Relaxed structures: Mg6TiO8

A uniaxial stress strained Mg6TiO8 along [001]. Positive strain is tensile. Indices refer to the conventional cell of the ordered crystal (Fm-3m). The atoms and the rest of the lattice relaxed, so that the only stress is the imposed one.

Mg6TiO8 (Fm-3m), relaxed in MS1 (VASP):
{"group": "Fm-3m", "cell": {"a": 8.45}, "sites": [["Mg", "24d", 0, 0.25, 0.25], ["O", "8c", 0.25, 0.25, 0.25], ["O", "24e", 0, 0, 0.2322], ["Ti", "4a", 0, 0, 0]]}

Mg6TiO8 (Fm-3m), -1.5% uniaxial strain along [001], relaxed in HSE06 (our DFT code):
{"group": "I4/mmm", "cell": {"a": 5.981, "c": 8.297}, "sites": [["Mg", "4c", 0, 0.5, 0], ["Mg", "8f", 0.25, 0.25, 0.25], ["O", "4d", 0, 0.5, 0.25], ["O", "4e", 0, 0, 0.2332], ["O", "8h", 0.2303, 0.2303, 0], ["Ti", "2a", 0, 0, 0]]}

Mg6TiO8 (Fm-3m), -1.5% uniaxial strain along [001], relaxed in PBEsol (VASP):
{"group": "I4/mmm", "cell": {"a": 5.984, "c": 8.302}, "sites": [["Mg", "4c", 0, 0.5, 0], ["Mg", "8f", 0.25, 0.25, 0.25], ["O", "4d", 0, 0.5, 0.25], ["O", "4e", 0, 0, 0.2343], ["O", "8h", 0.2313, 0.2313, 0], ["Ti", "2a", 0, 0, 0]]}

Mg6TiO8 (Fm-3m), -1.5% uniaxial strain along [001], relaxed in r2SCAN (our DFT code):
{"group": "I4/mmm", "cell": {"a": 5.983, "c": 8.301}, "sites": [["Mg", "4c", 0, 0.5, 0], ["Mg", "8f", 0.25, 0.25, 0.25], ["O", "4d", 0, 0.5, 0.25], ["O", "4e", 0, 0, 0.2342], ["O", "8h", 0.2312, 0.2312, 0], ["Ti", "2a", 0, 0, 0]]}

Mg6TiO8 (Fm-3m), -1.5% uniaxial strain along [001], relaxed in LDA (our DFT code):
{"group": "I4/mmm", "cell": {"a": 5.913, "c": 8.205}, "sites": [["Mg", "4c", 0, 0.5, 0], ["Mg", "8f", 0.25, 0.25, 0.25], ["O", "4d", 0, 0.5, 0.25], ["O", "4e", 0, 0, 0.2348], ["O", "8h", 0.2318, 0.2318, 0], ["Ti", "2a", 0, 0, 0]]}

Mg6TiO8 (Fm-3m), -1.5% uniaxial strain along [001], relaxed in MS1 (VASP):
{"group": "I4/mmm", "cell": {"a": 6.0, "c": 8.324}, "sites": [["Mg", "4c", 0, 0.5, 0], ["Mg", "8f", 0.25, 0.25, 0.25], ["O", "4d", 0, 0.5, 0.25], ["O", "4e", 0, 0, 0.2345], ["O", "8h", 0.2315, 0.2315, 0], ["Ti", "2a", 0, 0, 0]]}

Mg6TiO8 (Fm-3m), -1.5% uniaxial strain along [001], relaxed in r2SCAN+rVV10 (VASP):
{"group": "I4/mmm", "cell": {"a": 5.958, "c": 8.267}, "sites": [["Mg", "4c", 0, 0.5, 0], ["Mg", "8f", 0.25, 0.25, 0.25], ["O", "4d", 0, 0.5, 0.25], ["O", "4e", 0, 0, 0.2353], ["O", "8h", 0.2323, 0.2323, 0], ["Ti", "2a", 0, 0, 0]]}

Mg6TiO8 (Fm-3m), -0.75% uniaxial strain along [001], relaxed in HSE06 (our DFT code):
{"group": "I4/mmm", "cell": {"a": 5.968, "c": 8.36}, "sites": [["Mg", "4c", 0, 0.5, 0], ["Mg", "8f", 0.25, 0.25, 0.25], ["O", "4d", 0, 0.5, 0.25], ["O", "4e", 0, 0, 0.2321], ["O", "8h", 0.2306, 0.2306, 0], ["Ti", "2a", 0, 0, 0]]}

Mg6TiO8 (Fm-3m), -0.75% uniaxial strain along [001], relaxed in PBEsol (VASP):
{"group": "I4/mmm", "cell": {"a": 5.972, "c": 8.365}, "sites": [["Mg", "4c", 0, 0.5, 0], ["Mg", "8f", 0.25, 0.25, 0.25], ["O", "4d", 0, 0.5, 0.25], ["O", "4e", 0, 0, 0.2331], ["O", "8h", 0.2317, 0.2317, 0], ["Ti", "2a", 0, 0, 0]]}

Mg6TiO8 (Fm-3m), -0.75% uniaxial strain along [001], relaxed in r2SCAN (our DFT code):
{"group": "I4/mmm", "cell": {"a": 5.971, "c": 8.364}, "sites": [["Mg", "4c", 0, 0.5, 0], ["Mg", "8f", 0.25, 0.25, 0.25], ["O", "4d", 0, 0.5, 0.25], ["O", "4e", 0, 0, 0.233], ["O", "8h", 0.2315, 0.2315, 0], ["Ti", "2a", 0, 0, 0]]}

Mg6TiO8 (Fm-3m), -0.75% uniaxial strain along [001], relaxed in LDA (our DFT code):
{"group": "I4/mmm", "cell": {"a": 5.902, "c": 8.268}, "sites": [["Mg", "4c", 0, 0.5, 0], ["Mg", "8f", 0.25, 0.25, 0.25], ["O", "4d", 0, 0.5, 0.25], ["O", "4e", 0, 0, 0.2336], ["O", "8h", 0.2322, 0.2322, 0], ["Ti", "2a", 0, 0, 0]]}

Mg6TiO8 (Fm-3m), -0.75% uniaxial strain along [001], relaxed in MS1 (VASP):
{"group": "I4/mmm", "cell": {"a": 5.988, "c": 8.387}, "sites": [["Mg", "4c", 0, 0.5, 0], ["Mg", "8f", 0.25, 0.25, 0.25], ["O", "4d", 0, 0.5, 0.25], ["O", "4e", 0, 0, 0.2334], ["O", "8h", 0.2319, 0.2319, 0], ["Ti", "2a", 0, 0, 0]]}

Mg6TiO8 (Fm-3m), -0.75% uniaxial strain along [001], relaxed in r2SCAN+rVV10 (VASP):
{"group": "I4/mmm", "cell": {"a": 5.946, "c": 8.33}, "sites": [["Mg", "4c", 0, 0.5, 0], ["Mg", "8f", 0.25, 0.25, 0.25], ["O", "4d", 0, 0.5, 0.25], ["O", "4e", 0, 0, 0.2341], ["O", "8h", 0.2326, 0.2326, 0], ["Ti", "2a", 0, 0, 0]]}

Mg6TiO8 (Fm-3m), +0.75% uniaxial strain along [001], relaxed in HSE06 (our DFT code):
{"group": "I4/mmm", "cell": {"a": 5.944, "c": 8.486}, "sites": [["Mg", "4c", 0, 0.5, 0], ["Mg", "8f", 0.25, 0.25, 0.25], ["O", "4d", 0, 0.5, 0.25], ["O", "4e", 0, 0, 0.2298], ["O", "8h", 0.2312, 0.2312, 0], ["Ti", "2a", 0, 0, 0]]}

Mg6TiO8 (Fm-3m), +0.75% uniaxial strain along [001], relaxed in PBEsol (VASP):
{"group": "I4/mmm", "cell": {"a": 5.948, "c": 8.492}, "sites": [["Mg", "4c", 0, 0.5, 0], ["Mg", "8f", 0.25, 0.25, 0.25], ["O", "4d", 0, 0.5, 0.25], ["O", "4e", 0, 0, 0.2309], ["O", "8h", 0.2323, 0.2323, 0], ["Ti", "2a", 0, 0, 0]]}

Mg6TiO8 (Fm-3m), +0.75% uniaxial strain along [001], relaxed in r2SCAN (our DFT code):
{"group": "I4/mmm", "cell": {"a": 5.948, "c": 8.49}, "sites": [["Mg", "4c", 0, 0.5, 0], ["Mg", "8f", 0.25, 0.25, 0.25], ["O", "4d", 0, 0.5, 0.25], ["O", "4e", 0, 0, 0.2308], ["O", "8h", 0.2321, 0.2321, 0], ["Ti", "2a", 0, 0, 0]]}

Mg6TiO8 (Fm-3m), +0.75% uniaxial strain along [001], relaxed in LDA (our DFT code):
{"group": "I4/mmm", "cell": {"a": 5.879, "c": 8.393}, "sites": [["Mg", "4c", 0, 0.5, 0], ["Mg", "8f", 0.25, 0.25, 0.25], ["O", "4d", 0, 0.5, 0.25], ["O", "4e", 0, 0, 0.2313], ["O", "8h", 0.2328, 0.2328, 0], ["Ti", "2a", 0, 0, 0]]}

Mg6TiO8 (Fm-3m), +0.75% uniaxial strain along [001], relaxed in MS1 (VASP):
{"group": "I4/mmm", "cell": {"a": 5.963, "c": 8.514}, "sites": [["Mg", "4c", 0, 0.5, 0], ["Mg", "8f", 0.25, 0.25, 0.25], ["O", "4d", 0, 0.5, 0.25], ["O", "4e", 0, 0, 0.2311], ["O", "8h", 0.2325, 0.2325, 0], ["Ti", "2a", 0, 0, 0]]}

Mg6TiO8 (Fm-3m), +0.75% uniaxial strain along [001], relaxed in r2SCAN+rVV10 (VASP):
{"group": "I4/mmm", "cell": {"a": 5.923, "c": 8.456}, "sites": [["Mg", "4c", 0, 0.5, 0], ["Mg", "8f", 0.25, 0.25, 0.25], ["O", "4d", 0, 0.5, 0.25], ["O", "4e", 0, 0, 0.2318], ["O", "8h", 0.2333, 0.2333, 0], ["Ti", "2a", 0, 0, 0]]}

Mg6TiO8 (Fm-3m), +1.5% uniaxial strain along [001], relaxed in HSE06 (our DFT code):
{"group": "I4/mmm", "cell": {"a": 5.933, "c": 8.55}, "sites": [["Mg", "4c", 0, 0.5, 0], ["Mg", "8f", 0.25, 0.25, 0.25], ["O", "4d", 0, 0.5, 0.25], ["O", "4e", 0, 0, 0.2288], ["O", "8h", 0.2315, 0.2315, 0], ["Ti", "2a", 0, 0, 0]]}

Mg6TiO8 (Fm-3m), +1.5% uniaxial strain along [001], relaxed in PBEsol (VASP):
{"group": "I4/mmm", "cell": {"a": 5.937, "c": 8.555}, "sites": [["Mg", "4c", 0, 0.5, 0], ["Mg", "8f", 0.25, 0.25, 0.25], ["O", "4d", 0, 0.5, 0.25], ["O", "4e", 0, 0, 0.2298], ["O", "8h", 0.2326, 0.2326, 0], ["Ti", "2a", 0, 0, 0]]}

Mg6TiO8 (Fm-3m), +1.5% uniaxial strain along [001], relaxed in r2SCAN (our DFT code):
{"group": "I4/mmm", "cell": {"a": 5.937, "c": 8.554}, "sites": [["Mg", "4c", 0, 0.5, 0], ["Mg", "8f", 0.25, 0.25, 0.25], ["O", "4d", 0, 0.5, 0.25], ["O", "4e", 0, 0, 0.2297], ["O", "8h", 0.2324, 0.2324, 0], ["Ti", "2a", 0, 0, 0]]}

Mg6TiO8 (Fm-3m), +1.5% uniaxial strain along [001], relaxed in LDA (our DFT code):
{"group": "I4/mmm", "cell": {"a": 5.869, "c": 8.455}, "sites": [["Mg", "4c", 0, 0.5, 0], ["Mg", "8f", 0.25, 0.25, 0.25], ["O", "4d", 0, 0.5, 0.25], ["O", "4e", 0, 0, 0.2302], ["O", "8h", 0.2331, 0.2331, 0], ["Ti", "2a", 0, 0, 0]]}

Mg6TiO8 (Fm-3m), +1.5% uniaxial strain along [001], relaxed in MS1 (VASP):
{"group": "I4/mmm", "cell": {"a": 5.952, "c": 8.577}, "sites": [["Mg", "4c", 0, 0.5, 0], ["Mg", "8f", 0.25, 0.25, 0.25], ["O", "4d", 0, 0.5, 0.25], ["O", "4e", 0, 0, 0.23], ["O", "8h", 0.2328, 0.2328, 0], ["Ti", "2a", 0, 0, 0]]}

Mg6TiO8 (Fm-3m), +1.5% uniaxial strain along [001], relaxed in r2SCAN+rVV10 (VASP):
{"group": "I4/mmm", "cell": {"a": 5.913, "c": 8.519}, "sites": [["Mg", "4c", 0, 0.5, 0], ["Mg", "8f", 0.25, 0.25, 0.25], ["O", "4d", 0, 0.5, 0.25], ["O", "4e", 0, 0, 0.2307], ["O", "8h", 0.2336, 0.2336, 0], ["Ti", "2a", 0, 0, 0]]}

Mg6TiO8 (Fm-3m), +1.5% uniaxial strain along [001], other dimensions held, relaxed in HSE06 (our DFT code):
{"group": "I4/mmm", "cell": {"a": 5.956, "c": 8.55}, "sites": [["Mg", "4c", 0, 0.5, 0], ["Mg", "8f", 0.25, 0.25, 0.25], ["O", "4d", 0, 0.5, 0.25], ["O", "4e", 0, 0, 0.2288], ["O", "8h", 0.231, 0.231, 0], ["Ti", "2a", 0, 0, 0]]}

Mg6TiO8 (Fm-3m), +1.5% uniaxial strain along [001], other dimensions held, relaxed in PBEsol (VASP):
{"group": "I4/mmm", "cell": {"a": 5.96, "c": 8.555}, "sites": [["Mg", "4c", 0, 0.5, 0], ["Mg", "8f", 0.25, 0.25, 0.25], ["O", "4d", 0, 0.5, 0.25], ["O", "4e", 0, 0, 0.2298], ["O", "8h", 0.232, 0.232, 0], ["Ti", "2a", 0, 0, 0]]}

Mg6TiO8 (Fm-3m), +1.5% uniaxial strain along [001], other dimensions held, relaxed in r2SCAN (our DFT code):
{"group": "I4/mmm", "cell": {"a": 5.959, "c": 8.554}, "sites": [["Mg", "4c", 0, 0.5, 0], ["Mg", "8f", 0.25, 0.25, 0.25], ["O", "4d", 0, 0.5, 0.25], ["O", "4e", 0, 0, 0.2297], ["O", "8h", 0.2319, 0.2319, 0], ["Ti", "2a", 0, 0, 0]]}

Mg6TiO8 (Fm-3m), +1.5% uniaxial strain along [001], other dimensions held, relaxed in LDA (our DFT code):
{"group": "I4/mmm", "cell": {"a": 5.89, "c": 8.455}, "sites": [["Mg", "4c", 0, 0.5, 0], ["Mg", "8f", 0.25, 0.25, 0.25], ["O", "4d", 0, 0.5, 0.25], ["O", "4e", 0, 0, 0.2303], ["O", "8h", 0.2325, 0.2325, 0], ["Ti", "2a", 0, 0, 0]]}

Mg6TiO8 (Fm-3m), +1.5% uniaxial strain along [001], other dimensions held, relaxed in MS1 (VASP):
{"group": "I4/mmm", "cell": {"a": 5.975, "c": 8.577}, "sites": [["Mg", "4c", 0, 0.5, 0], ["Mg", "8f", 0.25, 0.25, 0.25], ["O", "4d", 0, 0.5, 0.25], ["O", "4e", 0, 0, 0.2301], ["O", "8h", 0.2323, 0.2323, 0], ["Ti", "2a", 0, 0, 0]]}

Mg6TiO8 (Fm-3m), +1.5% uniaxial strain along [001], other dimensions held, relaxed in r2SCAN+rVV10 (VASP):
{"group": "I4/mmm", "cell": {"a": 5.935, "c": 8.519}, "sites": [["Mg", "4c", 0, 0.5, 0], ["Mg", "8f", 0.25, 0.25, 0.25], ["O", "4d", 0, 0.5, 0.25], ["O", "4e", 0, 0, 0.2307], ["O", "8h", 0.233, 0.233, 0], ["Ti", "2a", 0, 0, 0]]}
